Relaxed structures: Fm-3m Cu(100) on Cmcm AgCuS(010)

10 cells of Cu(100) on 2 of AgCuS(010), with [021] along [100]; the film is strained by +1.6% and −1.4% in the plane and −0.1% along its normal. The learned potential PET-MAD placed the film on the substrate, for up to three pairs of terminations. DFT then relaxed up to 6 Å on each side of the interface, with the rest of the substrate held and the rest of the film rigid, and the same atoms of each slab alone.

The interface (Ag28Cu98S28), relaxed in r2SCAN+rVV10:
154
Lattice="7.8679 0 0 0 8.1124 0 0 0 48" pbc="T T F"
S 0.013 6.081 6.748
S 3.947 6.081 6.748
Cu 1.98 6.078 7.805
Cu 5.914 6.078 7.805
Ag 0.013 4.114 8.168
Ag 3.947 4.114 8.168
Ag 0.008 8.044 8.172
Ag 3.942 8.044 8.172
Cu 1.973 2.011 8.699
Cu 5.907 2.011 8.699
S 0.005 2.028 9.454
S 3.939 2.028 9.454
S 1.974 6.084 10.149
S 5.908 6.084 10.149
Cu 0.008 6.078 11.229
Cu 3.942 6.078 11.229
Ag 1.974 4.082 11.551
Ag 5.908 4.082 11.551
Ag 1.966 8.078 11.566
Ag 5.9 8.078 11.566
Cu 3.933 2.024 11.777
Cu 7.867 2.024 11.777
S 1.967 2.028 12.87
S 5.901 2.028 12.87
S 0 6.084 13.507
S 3.934 6.084 13.507
Cu 1.967 6.084 14.592
Cu 5.901 6.084 14.592
Ag 0 0 14.868
Ag 3.934 0 14.868
Ag 0 4.056 14.868
Ag 3.934 4.056 14.868
Cu 1.967 2.028 15.144
Cu 5.901 2.028 15.144
S 0 2.028 16.229
S 3.934 2.028 16.229
S 1.967 6.084 16.866
S 5.901 6.084 16.866
Cu 0 6.084 17.951
Cu 3.934 6.084 17.951
Ag 1.967 0 18.227
Ag 5.901 0 18.227
Ag 1.967 4.056 18.227
Ag 5.901 4.056 18.227
Cu 0 2.028 18.503
Cu 3.934 2.028 18.503
S 1.967 2.028 19.588
S 5.901 2.028 19.588
S 0 6.084 20.225
S 3.934 6.084 20.225
Cu 1.967 6.084 21.31
Cu 5.901 6.084 21.31
Ag 0 0 21.586
Ag 3.934 0 21.586
Ag 0 4.056 21.586
Ag 3.934 4.056 21.586
Cu 1.967 2.028 21.862
Cu 5.901 2.028 21.862
S 0 2.028 22.948
S 3.934 2.028 22.948
S 1.967 6.084 23.584
S 5.901 6.084 23.584
Ag 1.886 0.172 24.673
Cu 7.856 6.1 24.652
Cu 3.896 6.21 24.714
Ag 6.006 0.066 24.871
Ag 2.066 4.16 25.11
Cu 3.978 2.098 25.213
Cu 7.867 2.097 25.245
Ag 5.848 4.217 25.236
S 5.916 2.035 26.337
S 1.997 2.052 26.288
Cu 2.228 6.538 26.755
S 0.084 6.1 26.902
S 4.377 6.743 26.874
Cu 5.611 1.657 28.621
Cu 2.035 2.546 28.552
Ag 6.793 4.33 28.61
Ag 3.215 0.156 28.693
Ag 6.443 7.139 28.702
S 4.075 3.4 28.839
Ag 1.541 5.274 28.869
Cu 4.156 5.748 28.904
S 0.028 1.787 29.209
Cu 1.648 1.058 30.725
Cu 3.993 1.889 30.652
Cu 0.8 3.559 30.724
Cu 4.787 7.616 30.722
Cu 7.106 0.332 30.819
Cu 6.325 2.787 30.802
Cu 3.184 4.366 30.76
Cu 5.571 5.232 30.834
Cu 0 6.023 30.81
Cu 2.44 6.785 30.792
Cu 3.188 0.331 32.504
Cu 5.52 1.153 32.55
Cu 2.411 2.733 32.527
Cu 4.763 3.554 32.548
Cu 1.62 5.151 32.503
Cu 0.055 1.939 32.577
Cu 7.119 4.368 32.564
Cu 3.979 5.994 32.568
Cu 6.327 6.851 32.563
Cu 0.841 7.605 32.557
Cu 7.12 0.325 34.349
Cu 1.617 1.126 34.343
Cu 6.331 2.751 34.349
Cu 0.836 3.56 34.344
Cu 3.192 4.362 34.336
Cu 5.551 5.194 34.348
Cu 0.048 5.987 34.331
Cu 2.399 6.799 34.329
Cu 4.747 7.632 34.341
Cu 3.965 1.946 34.353
Cu 3.187 0.318 36.14
Cu 5.548 1.129 36.14
Cu 0.04 1.94 36.14
Cu 2.4 2.751 36.14
Cu 4.761 3.562 36.14
Cu 7.121 4.374 36.14
Cu 1.613 5.185 36.14
Cu 3.974 5.996 36.14
Cu 6.334 6.807 36.14
Cu 0.827 7.619 36.14
Cu 7.121 0.319 37.892
Cu 1.614 1.13 37.892
Cu 3.974 1.941 37.892
Cu 6.334 2.752 37.892
Cu 0.827 3.563 37.892
Cu 3.187 4.375 37.892
Cu 5.548 5.186 37.892
Cu 0.04 5.997 37.892
Cu 2.4 6.808 37.892
Cu 4.761 7.62 37.892
Cu 3.186 0.316 39.668
Cu 5.546 1.127 39.668
Cu 0.038 1.939 39.668
Cu 2.399 2.75 39.668
Cu 4.759 3.561 39.668
Cu 7.12 4.372 39.668
Cu 1.612 5.184 39.668
Cu 3.972 5.995 39.668
Cu 6.333 6.806 39.668
Cu 0.825 7.617 39.668
Cu 7.119 0.317 41.384
Cu 1.611 1.128 41.384
Cu 3.972 1.939 41.384
Cu 6.332 2.751 41.384
Cu 0.825 3.562 41.384
Cu 3.185 4.373 41.384
Cu 5.545 5.184 41.384
Cu 0.038 5.995 41.384
Cu 2.398 6.807 41.384
Cu 4.759 7.618 41.384

The strained slab of Fm-3m Cu(100) alone (Cu70), relaxed in r2SCAN+rVV10:
70
Lattice="7.8679 0 0 0 8.1124 0 0 0 24" pbc="T T F"
Cu 7.109 0.316 6.653
Cu 1.602 1.127 6.653
Cu 3.962 1.938 6.653
Cu 6.322 2.75 6.653
Cu 0.815 3.561 6.653
Cu 3.176 4.372 6.653
Cu 5.536 5.184 6.653
Cu 0.028 5.995 6.653
Cu 2.389 6.806 6.653
Cu 4.749 7.617 6.653
Cu 3.176 0.316 8.383
Cu 5.536 1.127 8.382
Cu 0.028 1.939 8.382
Cu 2.389 2.75 8.382
Cu 4.749 3.561 8.382
Cu 7.11 4.372 8.382
Cu 1.602 5.183 8.382
Cu 3.963 5.995 8.382
Cu 6.323 6.806 8.383
Cu 0.815 7.617 8.383
Cu 7.11 0.316 10.196
Cu 1.602 1.128 10.196
Cu 3.963 1.939 10.196
Cu 6.323 2.75 10.196
Cu 0.815 3.561 10.196
Cu 3.176 4.372 10.196
Cu 5.536 5.183 10.196
Cu 0.029 5.995 10.196
Cu 2.389 6.806 10.196
Cu 4.749 7.617 10.196
Cu 3.176 0.316 12.001
Cu 5.536 1.127 12.001
Cu 0.029 1.939 12.001
Cu 2.389 2.75 12.001
Cu 4.75 3.561 12.001
Cu 7.11 4.372 12.001
Cu 1.602 5.184 12.001
Cu 3.963 5.995 12.001
Cu 6.323 6.806 12.001
Cu 0.816 7.617 12.001
Cu 7.11 0.317 13.753
Cu 1.603 1.128 13.753
Cu 3.963 1.94 13.753
Cu 6.323 2.751 13.753
Cu 0.816 3.562 13.753
Cu 3.176 4.373 13.753
Cu 5.536 5.185 13.753
Cu 0.029 5.996 13.753
Cu 2.389 6.807 13.753
Cu 4.75 7.618 13.753
Cu 3.174 0.315 15.529
Cu 5.535 1.126 15.529
Cu 0.027 1.937 15.529
Cu 2.388 2.749 15.529
Cu 4.748 3.56 15.529
Cu 7.108 4.371 15.529
Cu 1.601 5.182 15.529
Cu 3.961 5.994 15.529
Cu 6.322 6.805 15.529
Cu 0.814 7.616 15.529
Cu 7.108 0.315 17.245
Cu 1.6 1.127 17.245
Cu 3.961 1.938 17.245
Cu 6.321 2.749 17.245
Cu 0.814 3.56 17.245
Cu 3.174 4.372 17.245
Cu 5.534 5.183 17.245
Cu 0.027 5.994 17.245
Cu 2.387 6.805 17.245
Cu 4.747 7.617 17.245
